Relaxed structures: Ta2NbMoB4

One point defect at a time was put into Ta2NbMoB4: B vacancy (site 1 of 3); H interstitial. The perfect cell has 24 atoms. Its lattice was held, and the atoms relaxed.

Ta2NbMoB4 (Amm2), relaxed in PBEsol (GPAW):
{"group": "Amm2", "cell": {"a": 6.256, "b": 3.24, "c": 8.591}, "sites": [["B", "2a", 0, 0, 0.4139], ["B", "2b", 0.5, 0, 0.4128], ["B", "4c", 0.2517, 0, 0.2938], ["Mo", "2b", 0.5, 0, 0.7094], ["Nb", "2a", 0, 0, 0.7087], ["Ta", "4c", 0.2527, 0, 0.0006]]}

Ta2NbMoB4 (Amm2), relaxed in PBEsol+SOC (our DFT code):
{"group": "Amm2", "cell": {"a": 6.255, "b": 3.239, "c": 8.588}, "sites": [["B", "2a", 0, 0, 0.4142], ["B", "2b", 0.5, 0, 0.4131], ["B", "4c", 0.2519, 0, 0.2938], ["Mo", "2b", 0.5, 0, 0.7094], ["Nb", "2a", 0, 0, 0.7086], ["Ta", "4c", 0.2527, 0, 0.0004]]}

Ta2NbMoB4 (Amm2), relaxed in r2SCAN+SOC (our DFT code):
{"group": "Amm2", "cell": {"a": 6.28, "b": 3.255, "c": 8.626}, "sites": [["B", "2a", 0, 0, 0.4144], ["B", "2b", 0.5, 0, 0.4127], ["B", "4c", 0.2518, 0, 0.2941], ["Mo", "2b", 0.5, 0, 0.7093], ["Nb", "2a", 0, 0, 0.7087], ["Ta", "4c", 0.2529, 0, 0.0002]]}

A neutral B vacancy (site 1 of 3) in Ta2NbMoB4 (Amm2), 24-atom cell, relaxed in r2SCAN (VASP):
{"group": "Amm2", "cell": {"a": 6.285, "b": 9.771, "c": 8.636}, "sites": [["B", "2b", 0.5, 0, 0.5907], ["B", "4c", 0.2594, 0, 0.7109], ["B", "4d", 0, 0.1699, 0.0843], ["B", "4e", 0.5, 0.1678, 0.0862], ["B", "8f", 0.2517, 0.1665, 0.2049], ["Mo", "2b", 0.5, 0, 0.2903], ["Mo", "4e", 0.5, 0.1688, 0.7928], ["Nb", "2a", 0, 0, 0.2853], ["Nb", "4d", 0, 0.1661, 0.7902], ["Ta", "4c", 0.2519, 0, 0.9991], ["Ta", "8f", 0.2512, 0.1648, 0.4999]]}

A neutral B vacancy (site 1 of 3) in Ta2NbMoB4 (Amm2), 24-atom cell, relaxed in PBEsol (GPAW):
{"group": "Amm2", "cell": {"a": 6.256, "b": 9.721, "c": 8.591}, "sites": [["B", "2b", 0.5, 0, 0.5904], ["B", "4c", 0.2593, 0, 0.7113], ["B", "4d", 0, 0.1698, 0.0845], ["B", "4e", 0.5, 0.1679, 0.0858], ["B", "8f", 0.2517, 0.1665, 0.2053], ["Mo", "2b", 0.5, 0, 0.2904], ["Mo", "4e", 0.5, 0.169, 0.7928], ["Nb", "2a", 0, 0, 0.2856], ["Nb", "4d", 0, 0.1659, 0.7902], ["Ta", "4c", 0.2518, 0, 0.9989], ["Ta", "8f", 0.2508, 0.1646, 0.4996]]}

A neutral B vacancy (site 1 of 3) in Ta2NbMoB4 (Amm2), 24-atom cell, relaxed in PBEsol+SOC (our DFT code):
{"group": "Amm2", "cell": {"a": 6.255, "b": 9.717, "c": 8.588}, "sites": [["B", "2b", 0.5, 0, 0.5901], ["B", "4c", 0.2595, 0, 0.7114], ["B", "4d", 0, 0.1698, 0.0842], ["B", "4e", 0.5, 0.1679, 0.0856], ["B", "8f", 0.2518, 0.1665, 0.2053], ["Mo", "2b", 0.5, 0, 0.2903], ["Mo", "4e", 0.5, 0.1689, 0.7927], ["Nb", "2a", 0, 0, 0.2857], ["Nb", "4d", 0, 0.1658, 0.7902], ["Ta", "4c", 0.2519, 0, 0.9991], ["Ta", "8f", 0.251, 0.1646, 0.4998]]}

A neutral B vacancy (site 1 of 3) in Ta2NbMoB4 (Amm2), 24-atom cell, relaxed in r2SCAN+SOC (our DFT code):
{"group": "Amm2", "cell": {"a": 6.28, "b": 9.766, "c": 8.626}, "sites": [["B", "2b", 0.5, 0, 0.5904], ["B", "4c", 0.2595, 0, 0.711], ["B", "4d", 0, 0.17, 0.084], ["B", "4e", 0.5, 0.1678, 0.086], ["B", "8f", 0.2519, 0.1665, 0.2051], ["Mo", "2b", 0.5, 0, 0.2904], ["Mo", "4e", 0.5, 0.1686, 0.7928], ["Nb", "2a", 0, 0, 0.2855], ["Nb", "4d", 0, 0.166, 0.7903], ["Ta", "4c", 0.2519, 0, 0.9992], ["Ta", "8f", 0.2513, 0.1647, 0.4999]]}

A neutral H interstitial in Ta2NbMoB4 (Amm2), 24-atom cell, relaxed in r2SCAN (VASP):
{"group": "Amm2", "cell": {"a": 6.285, "b": 9.771, "c": 8.636}, "sites": [["B", "2a", 0, 0, 0.9174], ["B", "2b", 0.5, 0, 0.9184], ["B", "4c", 0.2543, 0, 0.0346], ["B", "4d", 0, 0.1682, 0.4214], ["B", "4e", 0.5, 0.1676, 0.4215], ["B", "8f", 0.2523, 0.1668, 0.5398], ["H", "2a", 0, 0, 0.2274], ["Mo", "2b", 0.5, 0, 0.6249], ["Mo", "4e", 0.5, 0.1664, 0.1239], ["Nb", "2a", 0, 0, 0.6241], ["Nb", "4d", 0, 0.1681, 0.123], ["Ta", "4c", 0.2576, 0, 0.336], ["Ta", "8f", 0.2528, 0.1672, 0.8329]]}

A neutral H interstitial in Ta2NbMoB4 (Amm2), 24-atom cell, relaxed in PBEsol (GPAW):
{"group": "Amm2", "cell": {"a": 6.256, "b": 9.721, "c": 8.591}, "sites": [["B", "2a", 0, 0, 0.9178], ["B", "2b", 0.5, 0, 0.9184], ["B", "4c", 0.2541, 0, 0.0355], ["B", "4d", 0, 0.168, 0.4213], ["B", "4e", 0.5, 0.1677, 0.4213], ["B", "8f", 0.2523, 0.1668, 0.5401], ["H", "2a", 0, 0, 0.2266], ["Mo", "2b", 0.5, 0, 0.6249], ["Mo", "4e", 0.5, 0.1665, 0.1238], ["Nb", "2a", 0, 0, 0.6242], ["Nb", "4d", 0, 0.1683, 0.123], ["Ta", "4c", 0.2578, 0, 0.3357], ["Ta", "8f", 0.2526, 0.1671, 0.8326]]}

A neutral H interstitial in Ta2NbMoB4 (Amm2), 24-atom cell, relaxed in PBEsol+SOC (our DFT code):
{"group": "Amm2", "cell": {"a": 6.255, "b": 9.717, "c": 8.588}, "sites": [["B", "2a", 0, 0, 0.9175], ["B", "2b", 0.5, 0, 0.9181], ["B", "4c", 0.2543, 0, 0.0354], ["B", "4d", 0, 0.168, 0.421], ["B", "4e", 0.5, 0.1677, 0.421], ["B", "8f", 0.2525, 0.1668, 0.54], ["H", "2a", 0, 0, 0.2274], ["Mo", "2b", 0.5, 0, 0.6248], ["Mo", "4e", 0.5, 0.1665, 0.1237], ["Nb", "2a", 0, 0, 0.6242], ["Nb", "4d", 0, 0.1683, 0.123], ["Ta", "4c", 0.2578, 0, 0.3359], ["Ta", "8f", 0.2527, 0.1671, 0.8328]]}

A neutral H interstitial in Ta2NbMoB4 (Amm2), 24-atom cell, relaxed in r2SCAN+SOC (our DFT code):
{"group": "Amm2", "cell": {"a": 6.28, "b": 9.766, "c": 8.626}, "sites": [["B", "2a", 0, 0, 0.9172], ["B", "2b", 0.5, 0, 0.9182], ["B", "4c", 0.2545, 0, 0.0345], ["B", "4d", 0, 0.1683, 0.4212], ["B", "4e", 0.5, 0.1676, 0.4214], ["B", "8f", 0.2524, 0.1668, 0.5398], ["H", "2a", 0, 0, 0.2279], ["Mo", "2b", 0.5, 0, 0.6249], ["Mo", "4e", 0.5, 0.1664, 0.1238], ["Nb", "2a", 0, 0, 0.624], ["Nb", "4d", 0, 0.168, 0.123], ["Ta", "4c", 0.2578, 0, 0.3361], ["Ta", "8f", 0.2529, 0.1672, 0.833]]}
